Relaxed point defects in La10Sb3Te3 (P-62m)

Each is one defect in a periodic cell, named by the atoms that it adds and removes. Nearby atoms may have rearranged, and its site needn't be the most stable one. Unless it was free, the lattice is the bulk crystal's, which may come from another functional.

One interstitial H atom (HLa20Sb6Te6), relaxed in r2SCAN+rVV10 with the lattice free:
33
Lattice="4.771 8.2636 0 4.771 -8.2636 0 0 0 -13.0505" pbc="T T T"
La 4.773 -2.753 -11.437
La 4.773 2.756 -11.437
H 0.002 0.001 -11.346
Te 2.949 -5.102 -9.798
La 1.231 -2.128 -9.809
Te 3.651 0.001 -9.798
La 7.086 0.001 -9.809
La 1.231 2.13 -9.809
Te 2.949 5.105 -9.798
La 4.773 -2.753 -8.169
La 4.773 2.756 -8.169
La 3.545 -6.136 -6.543
Sb 1.827 -3.16 -6.539
La 2.457 0.001 -6.543
Sb 5.894 0.001 -6.539
Sb 1.827 3.162 -6.539
La 3.545 6.139 -6.543
La 4.773 -2.753 -4.912
La 4.773 2.756 -4.912
Te 2.954 -5.112 -3.271
La 1.235 -2.134 -3.264
Te 3.64 0.001 -3.271
La 7.078 0.001 -3.264
La 1.235 2.137 -3.264
Te 2.954 5.114 -3.271
La 4.773 -2.753 -1.628
La 4.773 2.756 -1.628
La 3.539 -6.125 0
Sb 1.826 -3.158 -0.011
La 2.47 0.001 0
Sb 5.896 0.001 -0.011
Sb 1.826 3.16 -0.011
La 3.539 6.128 0

One Te vacancy (La30Sb9Te8), relaxed in r2SCAN+rVV10:
47
Lattice="-9.5352 0 0 4.7676 -8.2577 0 0 0 19.6798" pbc="T T T"
La 3.526 -6.134 0.013
Sb -2.952 -5.097 0.014
Sb 1.815 -3.16 0.014
La -1.242 -2.124 0.013
Sb -3.694 0 0.043
La -0.016 -5.522 1.62
La -4.784 -2.736 1.62
La -3.507 -6.177 3.28
Te -6.572 -5.1 3.28
Te -1.804 -3.158 3.28
La -8.275 -2.08 3.28
La -2.46 0 3.28
La -0.016 -5.522 4.94
La -4.784 -2.736 4.94
La 3.526 -6.134 6.547
Sb -2.952 -5.097 6.546
Sb 1.815 -3.16 6.546
La -1.242 -2.124 6.547
Sb -3.694 0 6.517
La -7.124 0 6.638
La -0.004 -5.499 8.171
La -4.771 -2.759 8.171
La -3.529 -6.126 9.83
Te -6.584 -5.107 9.833
Te -1.817 -3.15 9.833
La -8.297 -2.131 9.83
La -2.464 0 9.823
Te -5.876 0 9.867
La 0.009 -5.499 11.486
La -4.758 -2.759 11.486
La -5.985 -6.133 13.12
Sb -2.931 -5.097 13.12
Sb -7.698 -3.161 13.12
La -1.217 -2.125 13.12
La -7.068 0 13.12
Sb -3.636 0 13.12
La 0.009 -5.499 14.754
La -4.758 -2.759 14.754
La -3.529 -6.126 16.41
Te -6.584 -5.107 16.406
Te -1.817 -3.15 16.406
La -8.297 -2.131 16.41
Te -5.876 0 16.373
La -2.464 0 16.416
La -0.004 -5.499 18.069
La -4.771 -2.759 18.069
La -7.124 0 19.602
